Relaxed structures from a DFT study of interstitial Zn at the 90° Shockley partial in Si (Fd-3m)

They can include metastable forms and reference structures, such as a clean host or a free molecule. Learned potentials proposed many of the starting structures, and made any amorphous part.

The defect in the dipole's cell (Si576Zn, charge +2), relaxed in r2SCAN:
577
Lattice="18.8602 -18.9094 0.0129 21.0645 18.9094 -0.0214 0 0 15.3992" pbc="T T T"
Si 19.644 -16.148 0.019
Si 21.832 -15.347 0.02
Si 15.075 -12.989 0.015
Si 21.739 -12.99 0.014
Si 17.297 -12.199 0.017
Si 23.925 -12.163 0.012
Si 10.55 -9.859 0.017
Si 17.261 -9.835 0.013
Si 23.897 -9.821 0.008
Si 19.486 -9.055 0.012
Si 19.512 -6.696 0.012
Si 26.118 -6.703 0
Si 28.343 -5.963 0.017
Si 8.259 -5.882 0.01
Si 15.069 -5.895 0.005
Si 21.74 -5.913 0.008
Si 21.831 -3.556 0.009
Si 28.364 -3.609 0.035
Si 15.165 -3.529 0.004
Si 3.681 -2.757 0.021
Si 17.439 -2.756 0.004
Si 24.068 -2.785 0.003
Si 17.736 -0.407 0.013
Si 1.085 0.399 0.03
Si 19.975 0.4 -0.006
Si 20.257 2.749 0.006
Si 34.025 2.723 0.014
Si 7.34 2.79 0.002
Si 13.744 2.894 0.016
Si 29.346 3.439 0.047
Si 22.505 3.548 0.005
Si 15.953 3.606 0.007
Si 36.237 3.558 0.005
Si 29.365 5.84 0.022
Si 16.015 5.941 0.009
Si 22.616 5.906 0.004
Si 31.614 6.649 0.001
Si 18.225 6.71 0.003
Si 24.859 6.682 0.007
Si 24.893 9.049 0.004
Si 11.644 9.058 -0.01
Si 18.249 9.056 0.005
Si 13.848 9.823 0.026
Si 20.456 9.848 -0.001
Si 27.128 9.83 0.015
Si 20.424 12.203 -0.003
Si 27.103 12.206 0.002
Si 16.025 12.931 -0.01
Si 22.632 12.994 -0.004
Si 22.537 15.353 -0.006
Si 18.112 16.132 -0.01
Si 30.621 -2.857 0.145
Si 3.35 -0.398 0.082
Si 7.63 0.427 0.072
Si 13.828 12.158 0.058
Si 13.349 0.612 0.263
Si 31.275 -0.592 0.723
Si 11.135 0.615 1.254
Si 33.483 -0.596 1.714
Si 11.718 -3.423 1.806
Si 10.579 2.866 1.76
Si 16.329 -16.139 1.944
Si 18.531 -15.341 1.945
Si 18.425 -12.985 1.939
Si 25.024 -12.96 1.923
Si 13.903 -12.25 1.94
Si 20.633 -12.198 1.937
Si 13.893 -9.858 1.931
Si 20.596 -9.843 1.933
Si 27.187 -9.822 1.908
Si 16.134 -9.061 1.94
Si 29.406 -9.102 1.925
Si 9.432 -9.038 1.944
Si 22.805 -9.047 1.935
Si 29.401 -6.781 1.938
Si 16.164 -6.685 1.942
Si 22.827 -6.698 1.933
Si 9.435 -6.634 1.931
Si 18.411 -5.909 1.938
Si 25.045 -5.922 1.93
Si 11.687 -5.822 1.87
Si 25.125 -3.572 1.933
Si 4.833 -3.534 1.95
Si 18.51 -3.546 1.941
Si 33.761 -2.904 1.927
Si 20.761 -2.756 1.933
Si 14.055 -2.7 1.908
Si 21.038 -0.405 1.912
Si 27.604 -0.436 1.92
Si 23.311 0.394 1.872
Si 37.715 0.411 1.917
Si 23.618 2.743 1.915
Si 4.077 2.761 1.935
Si 16.965 2.756 1.936
Si 32.748 3.393 1.935
Si 19.191 3.547 1.933
Si 25.911 3.491 1.915
Si 6.228 3.607 1.905
Si 12.712 3.728 1.921
Si 32.726 5.81 1.923
Si 19.296 5.902 1.929
Si 25.99 5.871 1.917
Si 12.735 6.035 1.931
Si 14.949 6.738 1.934
Si 21.52 6.698 1.928
Si 8.343 6.764 1.862
Si 28.268 9.034 1.938
Si 14.954 9.066 1.945
Si 21.556 9.058 1.927
Si 17.154 9.844 1.93
Si 23.78 9.847 1.926
Si 17.122 12.186 1.929
Si 23.756 12.212 1.924
Si 19.312 12.986 1.923
Si 25.979 13.009 1.927
Si 19.214 15.336 1.917
Si 21.399 16.144 1.917
Si 21.086 18.502 1.926
Si 31.591 -6.001 2.016
Si 27.343 -2.803 1.97
Si 7.057 -2.706 1.957
Si 14.529 -0.373 2.01
Si 4.48 0.414 2.002
Si 16.746 0.402 1.961
Si 30.4 2.655 2.032
Si 28.251 6.633 1.961
Si 31.569 -3.669 2.121
Si 6.792 -0.34 2.108
Si 29.836 0.344 2.353
Si 11.233 -0.342 3.462
Si 34.297 0.367 3.734
Si 9.469 3.681 3.695
Si 26.088 -9.077 3.84
Si 12.777 -9.028 3.848
Si 12.791 -6.629 3.825
Si 10.658 -2.648 3.754
Si 24.288 -0.41 3.827
Si 36.598 -0.417 3.797
Si 1.104 0.407 3.848
Si 26.497 0.397 3.804
Si 33.998 2.725 3.839
Si 13.685 2.782 3.827
Si 22.521 3.542 3.844
Si 36.224 3.543 3.84
Si 22.628 5.905 3.846
Si 9.45 6.005 3.764
Si 24.875 6.683 3.842
Si 24.911 9.06 3.844
Si 20.415 12.193 3.849
Si 27.147 12.254 3.847
Si 22.621 12.985 3.846
Si 22.52 15.341 3.842
Si 18.111 16.145 3.838
Si 19.649 -16.145 3.871
Si 21.835 -15.342 3.871
Si 15.07 -13.002 3.861
Si 21.735 -12.992 3.863
Si 17.294 -12.209 3.862
Si 23.927 -12.197 3.858
Si 10.549 -9.865 3.864
Si 23.888 -9.855 3.856
Si 17.263 -9.845 3.86
Si 19.489 -9.06 3.859
Si 26.088 -6.751 3.853
Si 19.518 -6.701 3.857
Si 28.303 -6.05 3.856
Si 15.053 -5.869 3.864
Si 21.742 -5.908 3.857
Si 8.322 -5.802 3.864
Si 28.327 -3.744 3.875
Si 21.841 -3.553 3.853
Si 34.818 -3.619 3.891
Si 15.124 -3.492 3.87
Si 8.309 -3.387 3.855
Si 3.656 -2.766 3.865
Si 24.068 -2.763 3.853
Si 17.417 -2.743 3.867
Si 3.336 -0.406 3.871
Si 17.721 -0.394 3.921
Si 13.43 0.425 3.901
Si 19.993 0.397 3.872
Si 20.271 2.748 3.853
Si 26.99 2.717 3.879
Si 7.295 2.892 3.857
Si 15.901 3.554 3.857
Si 29.36 5.828 3.914
Si 15.992 5.906 3.858
Si 31.612 6.64 3.856
Si 18.207 6.687 3.852
Si 11.642 6.77 3.851
Si 18.238 9.037 3.851
Si 11.638 9.09 3.859
Si 13.853 9.819 3.874
Si 20.445 9.837 3.852
Si 27.15 9.861 3.854
Si 13.84 12.144 3.909
Si 16.022 12.95 3.863
Si 30.454 -2.871 4.049
Si 29.33 3.427 3.981
Si 7.702 0.602 4.124
Si 29.909 -0.625 4.558
Si 9.906 0.606 5.124
Si 27.694 -0.622 5.526
Si 10.445 2.849 5.628
Si 11.708 -3.433 5.739
Si 33.421 -0.436 5.734
Si 37.712 0.402 5.72
Si 8.357 6.743 5.714
Si 21.112 18.509 5.748
Si 16.306 -16.15 5.791
Si 18.514 -15.353 5.795
Si 18.415 -12.995 5.791
Si 25.023 -12.947 5.796
Si 13.945 -12.2 5.785
Si 20.624 -12.208 5.789
Si 20.586 -9.853 5.787
Si 13.916 -9.825 5.771
Si 27.193 -9.834 5.76
Si 22.794 -9.064 5.78
Si 29.398 -9.071 5.794
Si 9.43 -9.044 5.79
Si 16.152 -9.045 5.782
Si 16.179 -6.679 5.778
Si 22.812 -6.718 5.782
Si 29.396 -6.749 5.803
Si 9.434 -6.643 5.786
Si 25.022 -5.95 5.777
Si 31.6 -6.007 5.846
Si 18.423 -5.905 5.781
Si 11.681 -5.83 5.763
Si 4.818 -3.551 5.781
Si 25.08 -3.616 5.78
Si 18.528 -3.547 5.779
Si 27.288 -2.902 5.772
Si 20.777 -2.752 5.779
Si 33.705 -2.796 5.791
Si 7.027 -2.708 5.771
Si 14.016 -2.694 5.818
Si 21.061 -0.403 5.79
Si 4.317 0.407 5.824
Si 16.588 0.408 5.845
Si 23.298 0.407 5.773
Si 4.08 2.772 5.784
Si 16.954 2.75 5.783
Si 23.598 2.756 5.779
Si 19.188 3.539 5.775
Si 25.869 3.536 5.783
Si 32.864 3.52 5.793
Si 6.237 3.628 5.801
Si 12.658 3.582 5.754
Si 12.703 5.927 5.761
Si 19.295 5.898 5.776
Si 25.973 5.9 5.779
Si 32.788 5.892 5.778
Si 14.914 6.696 5.782
Si 21.522 6.688 5.772
Si 28.229 6.668 5.808
Si 14.936 9.037 5.797
Si 21.556 9.049 5.773
Si 28.26 9.053 5.786
Si 17.144 9.813 5.776
Si 23.781 9.833 5.771
Si 17.123 12.154 5.775
Si 23.752 12.199 5.768
Si 19.307 12.985 5.772
Si 25.972 12.994 5.77
Si 19.215 15.341 5.768
Si 21.404 16.146 5.767
Si 31.583 -3.686 5.908
Si 6.526 -0.374 5.884
Si 14.265 -0.334 5.946
Si 30.642 2.688 5.891
Si 31.241 0.384 6.18
Si 9.813 -0.374 7.309
Si 26.764 0.342 7.531
Si 10.407 -2.681 7.596
Si 24.446 -0.414 7.638
Si 34.523 0.376 7.616
Si 9.465 3.672 7.587
Si 9.442 5.995 7.641
Si 19.644 -16.149 7.72
Si 21.832 -15.348 7.72
Si 15.075 -12.991 7.715
Si 21.739 -12.992 7.714
Si 17.296 -12.199 7.717
Si 23.924 -12.164 7.712
Si 10.55 -9.858 7.717
Si 17.262 -9.835 7.713
Si 23.897 -9.823 7.708
Si 19.488 -9.052 7.711
Si 12.786 -9.048 7.698
Si 26.105 -9.044 7.685
Si 12.814 -6.663 7.675
Si 19.516 -6.692 7.711
Si 26.124 -6.705 7.699
Si 8.259 -5.882 7.71
Si 15.069 -5.894 7.705
Si 21.743 -5.904 7.707
Si 28.336 -5.937 7.721
Si 28.382 -3.591 7.729
Si 34.813 -3.638 7.687
Si 8.184 -3.509 7.699
Si 15.166 -3.529 7.704
Si 21.845 -3.546 7.708
Si 3.679 -2.758 7.72
Si 17.439 -2.755 7.704
Si 24.079 -2.755 7.699
Si 17.737 -0.406 7.712
Si 36.73 -0.412 7.669
Si 1.084 0.398 7.736
Si 19.975 0.4 7.693
Si 20.258 2.749 7.705
Si 27.027 2.701 7.664
Si 34.023 2.711 7.716
Si 7.34 2.789 7.701
Si 13.744 2.894 7.715
Si 29.333 3.443 7.742
Si 22.506 3.547 7.703
Si 15.953 3.606 7.705
Si 36.232 3.555 7.707
Si 29.364 5.839 7.72
Si 16.015 5.942 7.707
Si 22.616 5.905 7.703
Si 11.646 6.735 7.681
Si 18.226 6.709 7.702
Si 24.859 6.683 7.704
Si 31.611 6.652 7.7
Si 24.893 9.049 7.702
Si 11.644 9.057 7.689
Si 18.249 9.055 7.704
Si 13.849 9.82 7.724
Si 20.456 9.847 7.698
Si 27.128 9.83 7.713
Si 20.423 12.203 7.697
Si 27.103 12.206 7.701
Si 16.022 12.937 7.69
Si 22.632 12.993 7.695
Si 22.535 15.352 7.693
Si 18.107 16.134 7.691
Si 3.349 -0.399 7.784
Si 7.629 0.427 7.772
Si 13.829 12.152 7.757
Si 30.592 -2.853 7.857
Si 13.35 0.612 7.962
Si 31.144 -0.612 8.358
Si 11.136 0.615 8.954
Si 33.341 -0.607 9.368
Si 11.718 -3.422 9.505
Si 10.579 2.866 9.459
Si 16.328 -16.144 9.643
Si 18.529 -15.343 9.645
Si 18.424 -12.987 9.639
Si 25.024 -12.963 9.622
Si 13.901 -12.249 9.638
Si 20.632 -12.198 9.637
Si 13.894 -9.857 9.63
Si 20.596 -9.843 9.633
Si 27.186 -9.826 9.604
Si 16.133 -9.06 9.639
Si 29.404 -9.105 9.623
Si 9.432 -9.036 9.643
Si 22.804 -9.046 9.633
Si 29.401 -6.786 9.626
Si 16.164 -6.685 9.641
Si 22.829 -6.696 9.63
Si 9.435 -6.632 9.63
Si 18.411 -5.907 9.637
Si 25.045 -5.916 9.622
Si 11.687 -5.821 9.569
Si 25.133 -3.564 9.623
Si 4.833 -3.535 9.649
Si 18.512 -3.544 9.639
Si 33.75 -2.897 9.628
Si 20.763 -2.753 9.628
Si 14.056 -2.7 9.608
Si 21.039 -0.402 9.611
Si 27.615 -0.432 9.571
Si 23.309 0.395 9.556
Si 37.707 0.405 9.621
Si 23.617 2.744 9.616
Si 4.077 2.759 9.634
Si 16.966 2.757 9.636
Si 32.741 3.395 9.63
Si 19.192 3.547 9.632
Si 25.907 3.503 9.605
Si 6.228 3.605 9.605
Si 12.712 3.728 9.621
Si 32.724 5.81 9.62
Si 19.297 5.902 9.629
Si 25.988 5.878 9.618
Si 12.735 6.035 9.629
Si 14.949 6.737 9.634
Si 21.52 6.698 9.627
Si 8.342 6.762 9.561
Si 28.268 9.036 9.637
Si 14.955 9.064 9.645
Si 21.556 9.057 9.626
Si 17.154 9.844 9.629
Si 23.78 9.846 9.626
Si 17.12 12.186 9.626
Si 23.756 12.211 9.624
Si 19.311 12.986 9.623
Si 25.979 13.008 9.626
Si 19.213 15.336 9.615
Si 21.398 16.142 9.617
Si 21.08 18.5 9.631
Si 31.592 -6.02 9.718
Si 27.347 -2.789 9.652
Si 7.057 -2.706 9.656
Si 14.53 -0.372 9.709
Si 4.48 0.413 9.702
Si 16.747 0.403 9.66
Si 30.392 2.664 9.725
Si 28.25 6.637 9.657
Si 31.58 -3.697 9.778
Si 6.792 -0.34 9.808
Si 29.804 0.363 9.99
Si 11.234 -0.342 11.162
Si 34.244 0.341 11.383
Si 26.472 0.43 11.412
Si 9.469 3.68 11.394
Si 26.088 -9.079 11.536
Si 12.778 -9.027 11.546
Si 26.088 -6.752 11.544
Si 12.791 -6.628 11.524
Si 28.304 -6.057 11.546
Si 28.329 -3.75 11.547
Si 21.838 -3.554 11.549
Si 24.065 -2.765 11.539
Si 10.658 -2.648 11.454
Si 24.276 -0.409 11.518
Si 36.564 -0.42 11.493
Si 1.104 0.405 11.547
Si 33.991 2.709 11.528
Si 13.685 2.782 11.527
Si 22.521 3.543 11.543
Si 36.216 3.536 11.536
Si 22.628 5.906 11.547
Si 9.45 6.005 11.463
Si 24.874 6.686 11.543
Si 18.238 9.037 11.55
Si 24.911 9.062 11.546
Si 20.415 12.193 11.548
Si 27.147 12.254 11.547
Si 22.621 12.984 11.546
Si 22.52 15.34 11.541
Si 18.112 16.145 11.54
Si 19.649 -16.146 11.569
Si 21.835 -15.343 11.57
Si 15.066 -13.007 11.558
Si 21.734 -12.993 11.562
Si 17.29 -12.213 11.561
Si 23.927 -12.198 11.557
Si 10.549 -9.863 11.563
Si 23.887 -9.856 11.553
Si 17.261 -9.848 11.559
Si 19.487 -9.062 11.557
Si 19.516 -6.702 11.556
Si 15.053 -5.868 11.563
Si 21.741 -5.909 11.553
Si 8.322 -5.802 11.564
Si 34.822 -3.619 11.574
Si 15.124 -3.492 11.569
Si 8.31 -3.387 11.554
Si 3.656 -2.767 11.565
Si 17.417 -2.742 11.565
Si 3.336 -0.407 11.572
Si 17.721 -0.393 11.622
Si 13.431 0.425 11.601
Si 19.993 0.398 11.571
Si 20.27 2.749 11.555
Si 26.99 2.736 11.572
Si 7.295 2.891 11.556
Si 15.901 3.554 11.557
Si 29.359 5.837 11.613
Si 15.992 5.906 11.559
Si 31.612 6.643 11.553
Si 18.207 6.687 11.552
Si 11.643 6.768 11.551
Si 11.639 9.087 11.555
Si 13.856 9.812 11.577
Si 20.445 9.837 11.551
Si 27.15 9.862 11.554
Si 13.844 12.135 11.606
Si 16.022 12.949 11.561
Si 30.462 -2.883 11.709
Si 29.328 3.439 11.67
Si 7.704 0.601 11.824
Si 29.915 -0.628 12.19
Si 9.907 0.606 12.824
Si 27.62 -0.672 13.11
Si 10.445 2.85 13.328
Si 11.708 -3.433 13.439
Si 33.427 -0.456 13.424
Si 37.702 0.4 13.402
Si 8.357 6.743 13.413
Si 21.107 18.508 13.445
Si 16.304 -16.152 13.486
Si 18.513 -15.355 13.492
Si 18.413 -12.997 13.49
Si 25.023 -12.947 13.495
Si 13.945 -12.201 13.483
Si 20.622 -12.211 13.488
Si 20.583 -9.857 13.486
Si 13.915 -9.826 13.47
Si 27.193 -9.834 13.457
Si 22.791 -9.07 13.478
Si 29.399 -9.077 13.492
Si 9.431 -9.044 13.49
Si 16.151 -9.047 13.481
Si 29.398 -6.755 13.491
Si 16.178 -6.68 13.477
Si 22.804 -6.726 13.48
Si 9.434 -6.643 13.486
Si 25.016 -5.967 13.47
Si 31.601 -6.012 13.542
Si 18.422 -5.907 13.48
Si 11.681 -5.83 13.463
Si 4.818 -3.552 13.481
Si 25.053 -3.636 13.471
Si 18.525 -3.548 13.478
Si 27.266 -2.952 13.452
Si 20.775 -2.754 13.476
Si 33.713 -2.812 13.484
Si 7.027 -2.709 13.471
Si 14.016 -2.694 13.518
Si 21.057 -0.406 13.491
Si 4.319 0.408 13.522
Si 16.587 0.408 13.545
Si 23.296 0.409 13.466
Si 4.08 2.772 13.483
Si 16.953 2.75 13.484
Si 23.596 2.758 13.481
Si 19.187 3.54 13.476
Si 25.868 3.536 13.479
Si 32.87 3.521 13.482
Si 6.237 3.628 13.5
Si 12.658 3.582 13.454
Si 12.703 5.927 13.461
Si 19.294 5.899 13.476
Si 25.973 5.903 13.481
Si 32.786 5.893 13.474
Si 14.915 6.695 13.484
Si 21.521 6.689 13.473
Si 28.229 6.67 13.509
Si 14.937 9.035 13.499
Si 21.556 9.05 13.473
Si 28.259 9.055 13.487
Si 17.145 9.813 13.476
Si 23.78 9.835 13.472
Si 17.125 12.154 13.471
Si 23.752 12.199 13.468
Si 19.308 12.984 13.471
Si 25.972 12.994 13.47
Si 19.218 15.341 13.465
Si 21.406 16.146 13.467
Si 31.581 -3.687 13.575
Si 6.527 -0.374 13.584
Si 14.265 -0.334 13.647
Si 30.64 2.704 13.58
Si 31.239 0.399 13.864
Si 9.813 -0.374 15.009
Zn 29.085 -0.746 15.074
Si 26.715 0.349 15.245
Si 10.408 -2.681 15.296
Si 24.402 -0.448 15.34
Si 34.535 0.394 15.291
Si 9.465 3.673 15.287
Si 9.442 5.996 15.34
Si 12.786 -9.05 15.397
Si 26.109 -9.045 15.384
Si 12.813 -6.664 15.375
Si 34.817 -3.645 15.383
Si 8.184 -3.509 15.398
Si 36.741 -0.414 15.363
Si 27.037 2.711 15.361
Si 11.646 6.735 15.382
